Relaxed structures: Fd-3m YPt2(110) on Fm-3m Li3Sb(110)

3 cells of YPt2(110) on 4 of Li3Sb(110), with [1-1-2] along [1-10]; the film is strained by −1.3% and −1.3% in the plane and +1.3% along its normal. The learned potential PET-MAD placed the film on the substrate, for up to three pairs of terminations. DFT then relaxed up to 6 Å on each side of the interface, with the rest of the substrate held and the rest of the film rigid, and the same atoms of each slab alone.

The strained slab of Fd-3m YPt2(110) alone (60 Pt and 30 Y atoms), relaxed in r2SCAN+rVV10:
90
Lattice="9.2287 0 0 0 13.0514 0 0 0 25.6" pbc="T T F"
Y 8.528 0.26 6.83
Y 8.267 3.7 6.826
Y 2.375 4.611 6.83
Y 2.115 8.05 6.826
Y 5.451 8.961 6.83
Y 5.191 12.401 6.827
Pt 3.791 1.954 7.121
Pt 5.295 4.155 7.115
Pt 6.867 6.305 7.12
Pt 8.371 8.505 7.115
Pt 0.715 10.655 7.121
Pt 2.219 12.856 7.116
Pt 6.322 1.848 7.837
Pt 1.264 2.152 7.827
Pt 0.17 6.199 7.837
Pt 4.341 6.503 7.827
Pt 3.246 10.549 7.837
Pt 7.417 10.853 7.828
Pt 8.413 1.713 9.488
Pt 0.45 4.078 9.476
Pt 2.26 6.063 9.488
Pt 3.526 8.428 9.476
Pt 5.337 10.414 9.488
Pt 6.602 12.779 9.476
Y 3.724 0.298 9.555
Y 3.76 3.535 9.559
Y 6.8 4.648 9.555
Y 6.835 7.885 9.559
Y 0.647 8.999 9.555
Y 0.683 12.236 9.559
Pt 1.492 1.991 10.783
Pt 6.092 1.988 10.784
Pt 4.568 6.341 10.783
Pt 9.168 6.338 10.784
Pt 3.016 10.689 10.784
Pt 7.644 10.692 10.783
Y 8.411 0.334 12.174
Pt 3.782 1.973 12.175
Y 8.384 3.616 12.174
Pt 5.318 4.15 12.168
Y 2.258 4.684 12.174
Pt 6.858 6.324 12.175
Y 2.232 7.966 12.174
Pt 8.395 8.5 12.168
Y 5.334 9.035 12.174
Pt 0.706 10.674 12.175
Y 5.308 12.317 12.174
Pt 2.242 12.851 12.168
Pt 1.476 1.971 13.542
Pt 6.089 1.98 13.541
Pt 4.552 6.322 13.542
Pt 9.165 6.331 13.541
Pt 3.012 10.681 13.541
Pt 7.628 10.672 13.542
Y 3.808 0.326 14.901
Pt 8.398 1.971 14.899
Y 3.759 3.624 14.902
Pt 0.702 4.15 14.888
Y 6.885 4.676 14.901
Pt 2.245 6.322 14.899
Y 6.835 7.974 14.902
Pt 3.778 8.501 14.888
Y 0.732 9.027 14.901
Pt 5.321 10.672 14.899
Y 0.683 12.325 14.902
Pt 6.854 12.851 14.888
Pt 1.507 1.96 16.197
Pt 6.058 1.992 16.194
Pt 4.583 6.31 16.197
Pt 9.135 6.343 16.194
Pt 2.982 10.693 16.194
Pt 7.66 10.661 16.197
Pt 3.785 1.963 17.564
Pt 5.31 4.149 17.555
Pt 6.861 6.314 17.564
Pt 8.386 8.499 17.555
Pt 0.709 10.664 17.564
Pt 2.234 12.85 17.555
Y 8.511 0.256 17.844
Y 8.278 3.684 17.838
Y 2.359 4.606 17.844
Y 2.126 8.034 17.838
Y 5.435 8.957 17.844
Y 5.202 12.385 17.838
Pt 6.363 1.78 18.802
Pt 1.194 2.17 18.806
Pt 0.21 6.131 18.802
Pt 4.27 6.52 18.806
Pt 3.286 10.481 18.802
Pt 7.347 10.871 18.806
